Relaxed point defects in Cu6SnSi2S9 (Cc)

Each is one defect in a periodic cell, named by the atoms that it adds and removes. Nearby atoms may have rearranged, and its site needn't be the most stable one. Unless it was free, the lattice is the bulk crystal's, which may come from another functional.

Sn in place of one S atom (Cu36S53Si12Sn7, charge -1, atomic moments summing to 0.7 μB), loosely relaxed in r2SCAN:
108
Lattice="-9.6363 5.6049 0.0381 -9.6363 -5.6049 0.0381 0.2143 0 18.261" pbc="T T T"
Sn -4.237 1.015 0.641
Cu -10.599 -2.687 0.669
Sn -17.095 0.994 0.67
Sn -10.663 1.039 0.653
Cu -13.727 -0.914 0.833
Cu -7.336 -0.917 0.78
Cu -13.824 2.908 0.85
Cu -7.395 2.927 0.808
Cu -10.548 4.691 0.81
S -10.624 -2.699 2.931
S -13.689 -0.93 3.115
S -7.325 -0.938 3.069
S -10.595 0.876 3.131
S -13.859 2.966 3.134
S -7.403 2.967 3.085
S -10.526 4.649 3.088
S -16.986 0.823 3.168
S -4.188 0.879 3.156
Cu -8.467 -2.833 3.685
Si -5.307 -0.933 3.727
Si -8.505 4.654 3.726
Si -11.62 -0.992 3.751
Cu -8.35 0.987 3.756
Cu -1.89 0.988 3.775
Cu -14.716 0.957 3.931
Cu -11.647 2.799 3.912
Cu -5.205 2.855 3.851
S -8.438 -3.04 5.958
S -5.315 -0.83 5.967
S -8.378 0.966 6.042
S -8.455 4.712 5.969
S -1.929 0.83 6.058
S -5.299 2.713 6.127
S -14.826 1.034 6.207
S -11.742 2.832 6.181
Sn -11.711 -1.149 6.335
Si -9.547 -4.686 6.696
Cu -9.004 -1.058 6.706
Si -6.37 1.003 6.728
Cu -9.513 2.81 6.808
Cu -6.352 -2.719 6.869
Cu -15.881 -0.884 6.9
Cu -3.178 -0.894 6.868
Si -12.774 1.098 6.85
Cu -12.898 -3.227 7.082
S -10.078 -0.998 8.646
S -9.418 -4.623 8.885
S -6.331 0.895 8.889
S -6.393 -2.761 9.106
S -3.323 -0.985 9.119
S -12.788 1.189 9.108
S -9.443 2.688 9.061
S -16.12 -1.005 9.152
S -12.796 -3.054 9.308
Sn -13.835 -0.959 9.771
Cu -10.577 0.901 9.83
Sn -10.657 4.601 9.757
Cu -10.595 -2.862 9.86
Sn -7.852 -0.978 9.906
Cu -16.894 0.954 9.931
Cu -7.35 2.679 9.93
Cu -4.304 0.803 10.01
Cu -14.007 2.852 10.087
S -10.534 -2.964 12.185
S -16.86 0.943 12.245
S -10.379 0.906 12.169
S -7.341 2.644 12.219
S -13.731 -0.854 12.304
S -4.023 0.925 12.284
S -13.759 2.661 12.333
S -10.512 4.732 12.281
S -7.219 -0.854 12.484
Si -1.979 0.941 12.83
Cu -11.434 -0.968 12.944
Si -14.845 0.943 12.901
Si -8.365 0.915 12.902
Cu -8.241 4.636 12.944
Cu -8.35 -2.803 12.981
Cu -11.507 2.74 12.978
Cu -5.151 2.812 12.961
Cu -4.991 -0.969 13.071
S -14.77 0.851 15.138
S -8.372 0.893 15.139
S -1.899 0.867 15.075
S -11.425 -0.903 15.237
S -5.132 2.894 15.232
S -8.207 4.698 15.232
S -8.343 -2.707 15.263
S -5.003 -0.899 15.338
S -11.551 2.908 15.258
Si -9.393 -0.974 15.832
Si -2.958 -0.975 15.835
Cu -9.34 -4.656 15.945
Cu -12.529 -2.781 15.912
Cu -6.116 -2.808 15.934
Si -15.818 -0.988 15.863
Cu -9.34 2.849 15.927
Cu -12.546 0.964 15.982
Cu -6.158 0.986 15.994
S -9.242 -0.951 18.023
S -2.804 -0.982 18.044
S -15.659 -0.977 18.062
S -9.506 -4.624 18.198
S -12.502 -2.677 18.164
S -6.061 -2.688 18.188
S -12.724 1.013 18.241
S -9.254 2.946 18.171
S -6.304 1.015 18.253

Sn in place of one Cu atom (Cu35S54Si12Sn7, charge +1), loosely relaxed in r2SCAN:
108
Lattice="-9.6363 5.6049 0.0381 -9.6363 -5.6049 0.0381 0.2143 0 18.261" pbc="T T T"
Sn -17.153 1.01 0.644
Sn -4.317 1.003 0.633
Sn -10.736 1.021 0.664
Cu -7.442 2.9 0.742
Cu -10.657 -2.688 0.827
Cu -13.818 -0.91 0.824
Cu -7.386 -0.911 0.791
Cu -10.617 4.681 0.77
Cu -13.901 2.9 0.887
S -7.417 2.904 3.012
S -10.67 -2.66 3.098
S -7.336 -0.957 3.072
S -13.769 -0.937 3.115
S -17.042 0.827 3.136
S -4.206 0.847 3.137
S -13.879 2.941 3.149
S -10.545 4.632 3.055
S -10.618 0.851 3.173
Si -8.503 4.601 3.629
Si -11.743 -0.953 3.733
Si -5.319 -0.953 3.715
Cu -8.456 -2.821 3.786
Cu -1.931 0.941 3.759
Cu -8.342 0.955 3.806
Cu -5.247 2.811 3.832
Cu -14.799 0.961 3.869
Cu -11.674 2.807 3.857
S -8.42 4.67 5.828
S -8.458 -2.953 6.048
S -11.668 -0.868 5.981
S -5.251 -0.878 5.961
S -1.923 0.869 6.039
S -8.286 0.914 6.096
S -11.65 2.691 6.128
S -5.166 2.694 6.102
S -14.755 0.905 6.155
Si -9.498 -4.727 6.518
Cu -9.444 -0.983 6.697
Si -12.718 0.98 6.714
Si -6.253 0.988 6.675
Cu -6.249 -2.832 6.762
Cu -15.846 -0.992 6.837
Cu -3.049 -0.986 6.788
Cu -9.403 2.766 6.78
Cu -12.571 -2.846 6.867
S -9.151 -5.025 8.604
S -12.586 0.997 8.936
S -6.058 1.061 8.892
S -6.231 -2.898 9.017
S -9.523 -0.837 8.967
S -9.376 2.643 9.035
S -12.408 -2.896 9.136
S -15.976 -1.041 9.119
S -3.239 -1.015 9.052
Sn -7.246 -0.888 9.782
Sn -10.607 4.527 9.764
Sn -13.72 -0.993 9.85
Cu -10.502 0.935 9.943
Cu -3.918 0.952 9.913
Cu -7.311 2.714 9.941
Cu -16.709 0.888 10.01
Cu -13.789 2.708 9.957
Sn -9.982 -3.013 10.263
S -4.119 0.928 12.202
S -10.514 0.986 12.216
S -13.84 2.675 12.246
S -7.423 2.668 12.223
S -7.411 -0.862 12.297
S -16.951 0.975 12.263
S -10.589 4.82 12.314
S -13.827 -0.843 12.363
S -10.853 -2.804 12.757
Si -14.923 0.985 12.914
Si -8.493 0.972 12.891
Cu -8.507 -2.788 13.007
Cu -5.149 -0.966 12.973
Si -2.15 0.938 12.988
Cu -5.235 2.785 12.975
Cu -11.629 2.858 12.99
Cu -8.331 4.666 12.979
Cu -11.686 -0.667 13.187
S -14.85 0.882 15.139
S -8.412 0.881 15.115
S -2.023 0.823 15.189
S -5.178 2.913 15.236
S -8.403 -2.676 15.285
S -5.082 -0.913 15.253
S -11.617 2.907 15.264
S -8.284 4.711 15.257
S -11.519 -0.852 15.43
Cu -6.182 -2.783 15.938
Si -15.885 -0.979 15.866
Si -9.462 -0.954 15.894
Si -3.064 -1.013 15.872
Cu -6.194 0.976 15.936
Cu -9.387 2.828 15.932
Cu -9.388 -4.624 16.001
Cu -12.611 -2.789 16.013
Cu -12.666 1.041 16.033
S -15.72 -0.976 18.06
S -9.289 -0.967 18.088
S -2.902 -1.007 18.065
S -9.588 -4.596 18.249
S -6.109 -2.678 18.186
S -6.36 0.99 18.191
S -9.327 2.92 18.176
S -12.54 -2.682 18.252
S -12.803 1.021 18.29

Sn in place of one Si atom (Cu36S54Si11Sn7, charge -2), loosely relaxed in r2SCAN:
108
Lattice="-9.6363 5.6049 0.0381 -9.6363 -5.6049 0.0381 0.2143 0 18.261" pbc="T T T"
Sn -4.326 0.973 0.625
Cu -7.412 2.86 0.624
Sn -17.13 0.986 0.69
Sn -10.694 1.002 0.693
Cu -10.659 -2.714 0.825
Cu -13.785 -0.94 0.831
Cu -7.384 -0.937 0.793
Cu -10.585 4.67 0.781
Cu -13.867 2.898 0.855
S -7.392 2.827 2.883
S -10.504 4.609 3.05
S -10.628 -2.644 3.09
S -13.759 -0.976 3.123
S -7.351 -1.014 3.068
S -4.197 0.801 3.105
S -13.877 2.925 3.13
S -17.048 0.791 3.169
S -10.622 0.844 3.199
Si -5.337 -0.981 3.728
Cu -1.84 0.943 3.729
Si -8.452 4.498 3.653
Si -11.737 -0.974 3.772
Cu -8.308 0.931 3.834
Cu -5.262 2.74 3.808
Cu -8.452 -2.871 3.945
Cu -14.803 0.934 3.86
Cu -11.667 2.808 3.864
S -8.285 4.437 5.742
S -5.308 -0.906 5.948
S -2.203 0.964 5.921
S -11.683 -0.857 6.002
S -8.359 0.809 6.113
S -14.754 0.909 6.145
S -11.676 2.75 6.135
S -5.28 2.658 6.075
S -8.452 -2.956 6.17
Si -12.72 1.021 6.706
Si -6.336 0.95 6.678
Cu -6.276 -2.851 6.802
Cu -12.703 -2.778 6.829
Cu -15.843 -0.986 6.822
Cu -3.123 -0.908 6.791
Cu -9.423 2.711 6.783
Cu -9.48 -1.083 6.884
Sn -9.655 -4.936 7.054
S -12.6 1.019 8.913
S -6.17 0.974 8.889
S -6.089 -2.867 9.063
S -12.682 -2.848 9.087
S -16.169 -0.95 9.075
S -9.713 -0.906 9.14
S -3.111 -0.931 9.073
S -9.417 2.741 9.055
Sn -10.383 4.89 9.586
Sn -7.411 -1.015 9.726
S -9.32 -4.162 9.777
Sn -13.895 -0.923 9.767
Cu -4.039 0.93 9.891
Cu -10.495 1.027 9.937
Cu -7.328 2.713 9.89
Cu -16.779 0.982 10.03
Cu -13.631 2.806 9.974
Cu -10.795 -2.563 10.247
S -4.042 0.941 12.195
S -10.479 0.971 12.233
S -7.376 2.667 12.201
S -7.349 -0.861 12.264
S -13.775 -0.839 12.32
S -16.835 0.944 12.337
S -13.771 2.66 12.263
S -10.572 4.772 12.278
S -10.676 -2.855 12.515
Si -8.446 0.954 12.831
Cu -5.075 -0.957 12.93
Si -2.022 0.932 12.874
Si -14.834 0.965 12.947
Cu -5.17 2.788 12.941
Cu -8.384 -2.814 12.986
Cu -11.58 2.843 12.985
Cu -8.324 4.661 12.96
Cu -11.587 -0.826 13.078
S -1.982 0.842 15.124
S -8.38 0.856 15.076
S -5.036 -0.944 15.219
S -14.769 0.863 15.186
S -5.158 2.902 15.214
S -8.377 -2.698 15.266
S -11.591 2.896 15.261
S -8.243 4.696 15.251
S -11.477 -0.881 15.355
Si -3.011 -0.998 15.826
Cu -6.156 -2.796 15.931
Si -15.845 -0.982 15.858
Si -9.43 -0.977 15.857
Cu -6.166 0.942 15.859
Cu -9.353 2.804 15.878
Cu -9.385 -4.649 15.968
Cu -12.585 -2.795 15.963
Cu -12.589 1 16.043
S -15.691 -0.99 18.05
S -2.87 -1 18.028
S -9.287 -0.988 18.061
S -6.35 0.927 18.113
S -9.325 2.904 18.132
S -9.554 -4.611 18.228
S -12.537 -2.718 18.216
S -6.093 -2.706 18.18
S -12.76 0.994 18.3

Sn in place of one Si atom (Cu36S54Si11Sn7, charge -1, atomic moments summing to 0.7 μB), loosely relaxed in r2SCAN:
108
Lattice="-9.6363 5.6049 0.0381 -9.6363 -5.6049 0.0381 0.2143 0 18.261" pbc="T T T"
Sn -4.309 0.988 0.614
Cu -7.409 2.869 0.649
Sn -17.125 0.991 0.686
Sn -10.697 1.004 0.684
Cu -10.65 -2.711 0.832
Cu -13.778 -0.937 0.835
Cu -7.38 -0.929 0.771
Cu -10.587 4.673 0.792
Cu -13.86 2.896 0.85
S -7.392 2.844 2.901
S -7.325 -0.957 3.045
S -10.649 -2.66 3.105
S -13.76 -0.958 3.124
S -4.185 0.829 3.103
S -13.878 2.936 3.125
S -10.512 4.62 3.067
S -17.05 0.814 3.166
S -10.609 0.847 3.193
Si -8.455 4.52 3.638
Si -5.317 -0.957 3.716
Cu -8.435 -2.813 3.844
Si -11.734 -0.964 3.763
Cu -8.313 0.945 3.837
Cu -1.894 0.93 3.779
Cu -5.26 2.763 3.799
Cu -14.8 0.949 3.869
Cu -11.67 2.804 3.859
S -8.285 4.443 5.745
S -5.27 -0.859 5.947
S -11.683 -0.854 6.001
S -2.154 0.947 6.002
S -8.379 -2.753 6.076
S -8.353 0.887 6.12
S -11.691 2.733 6.132
S -5.261 2.681 6.071
S -14.767 0.924 6.154
Si -12.734 1.005 6.715
Si -6.323 0.979 6.678
Cu -12.704 -2.777 6.832
Cu -6.224 -2.797 6.804
Cu -15.842 -0.979 6.827
Cu -3.084 -0.939 6.818
Cu -9.471 2.758 6.783
Sn -9.493 -4.748 6.907
Cu -9.488 -0.966 6.883
S -12.604 1.009 8.921
S -6.183 0.995 8.893
S -9.436 2.764 9.046
S -12.682 -2.858 9.085
S -6.195 -2.923 9.066
S -16.142 -0.959 9.08
S -9.698 -0.952 9.14
S -3.2 -0.982 9.093
S -9.445 -4.406 9.548
Sn -7.402 -0.998 9.733
Sn -13.879 -0.937 9.772
Cu -4.054 0.934 9.893
Cu -10.485 1.001 9.918
Cu -7.339 2.73 9.904
Sn -10.572 4.693 9.872
Cu -16.893 0.933 10.049
Cu -13.738 2.737 9.969
Cu -10.726 -2.678 10.173
S -10.465 0.95 12.217
S -4.038 0.94 12.197
S -7.365 2.656 12.202
S -7.331 -0.859 12.264
S -13.766 -0.85 12.31
S -16.862 0.942 12.325
S -13.784 2.652 12.255
S -10.624 -2.894 12.425
S -10.57 4.737 12.393
Si -8.439 0.947 12.844
Cu -5.068 -0.959 12.943
Si -14.844 0.951 12.929
Si -2.034 0.957 12.898
Cu -8.364 -2.797 12.992
Cu -11.552 -0.876 13.035
Cu -11.606 2.767 13.017
Cu -5.164 2.792 12.954
Cu -8.28 4.635 12.977
S -1.967 0.847 15.128
S -8.382 0.859 15.083
S -5.034 -0.937 15.229
S -14.78 0.858 15.162
S -5.156 2.902 15.222
S -8.369 -2.702 15.266
S -11.468 -0.9 15.316
S -11.591 2.884 15.284
S -8.245 4.694 15.264
Si -3.011 -1.002 15.834
Cu -6.142 -2.8 15.932
Si -15.845 -0.985 15.867
Si -9.428 -0.982 15.855
Cu -6.167 0.947 15.878
Cu -9.355 2.805 15.905
Cu -9.374 -4.643 15.989
Cu -12.58 -2.793 15.964
Cu -12.592 0.964 16.029
S -2.866 -0.995 18.031
S -15.685 -0.986 18.057
S -9.285 -0.989 18.059
S -6.339 0.947 18.128
S -9.551 -4.609 18.245
S -12.524 -2.707 18.214
S -6.087 -2.7 18.179
S -9.32 2.911 18.156
S -12.76 0.993 18.285
